Relaxed crystal structures

Mg2HfIn3 (Cmmm), relaxed in r2SCAN+rVV10:
{"group": "Cmmm", "cell": {"a": 4.407, "b": 13.436, "c": 4.299}, "sites": [["Mg", "4i", 0, 0.3329, 0], ["Hf", "2a", 0, 0, 0], ["In", "2c", 0.5, 0, 0.5], ["In", "4j", 0, 0.1664, 0.5]]}

Mg5In3 (Fmmm), relaxed in r2SCAN+rVV10:
{"group": "Fmmm", "cell": {"a": 6.369, "b": 8.774, "c": 12.767}, "sites": [["Mg", "4a", 0, 0, 0], ["Mg", "16j", 0.25, 0.25, 0.1255], ["In", "4b", 0, 0, 0.5], ["In", "8i", 0, 0, 0.2418]]}

MgRhIn4 (I4/mcm), relaxed in r2SCAN+rVV10:
{"group": "I4/mcm", "cell": {"a": 6.866, "c": 10.853}, "sites": [["Mg", "4c", 0, 0, 0], ["Rh", "4a", 0, 0, 0.25], ["In", "16l", 0.1578, 0.6578, 0.1419]]}

Mg4AuIn2 (I4/mmm), relaxed in r2SCAN+rVV10:
{"group": "I4/mmm", "cell": {"a": 4.564, "c": 14.735}, "sites": [["Mg", "8g", 0, 0.5, 0.1036], ["Au", "2a", 0, 0, 0], ["In", "4e", 0, 0, 0.2522]]}

Mg4AuIn2 (I4/mmm), relaxed in r2SCAN+rVV10:
{"group": "I4/mmm", "cell": {"a": 3.163, "c": 29.486}, "sites": [["Au", "2a", 0, 0, 0], ["Mg", "4e", 0, 0, 0.4428], ["Mg", "4e", 0, 0, 0.2888], ["In", "4e", 0, 0, 0.1351]]}

Mg6PdIn3 (P21/m), relaxed in r2SCAN+rVV10:
{"group": "P2_1/m", "cell": {"a": 9.308, "b": 4.495, "c": 10, "beta": 95.19}, "sites": [["Mg", "2e", 0.0532, 0.25, 0.3848], ["Mg", "2e", 0.1438, 0.25, 0.6949], ["Mg", "2e", 0.2008, 0.25, 0.9875], ["Mg", "2e", 0.4466, 0.25, 0.5955], ["Mg", "2e", 0.6674, 0.25, 0.196], ["Mg", "2e", 0.8785, 0.25, 0.837], ["Pd", "2e", 0.9437, 0.25, 0.1235], ["In", "2e", 0.3476, 0.25, 0.2839], ["In", "2e", 0.545, 0.25, 0.9012], ["In", "2e", 0.7587, 0.25, 0.5056]]}

Mg6PdIn3 (P4/mmm), relaxed in r2SCAN+rVV10:
{"group": "P4/mmm", "cell": {"a": 4.491, "c": 20.658}, "sites": [["Pd", "1a", 0, 0, 0], ["Pd", "1c", 0.5, 0.5, 0], ["Mg", "4i", 0, 0.5, 0.0749], ["In", "2g", 0, 0, 0.1807], ["In", "2h", 0.5, 0.5, 0.1822], ["Mg", "4i", 0, 0.5, 0.2872], ["In", "2g", 0, 0, 0.3921], ["Mg", "2h", 0.5, 0.5, 0.3945], ["Mg", "2e", 0, 0.5, 0.5]]}

Mg2In6Sn (P-1), relaxed in r2SCAN+rVV10:
{"group": "P-1", "cell": {"a": 4.628, "b": 7.067, "c": 7.195, "alpha": 96.71, "beta": 100.1, "gamma": 103.04}, "sites": [["Mg", "2i", 0.3308, 0.675, 0.0028], ["In", "2i", 0.0938, 0.2945, 0.6859], ["In", "2i", 0.2853, 0.3992, 0.3069], ["In", "2i", 0.3751, 0.9333, 0.6698], ["Sn", "1a", 0, 0, 0]]}
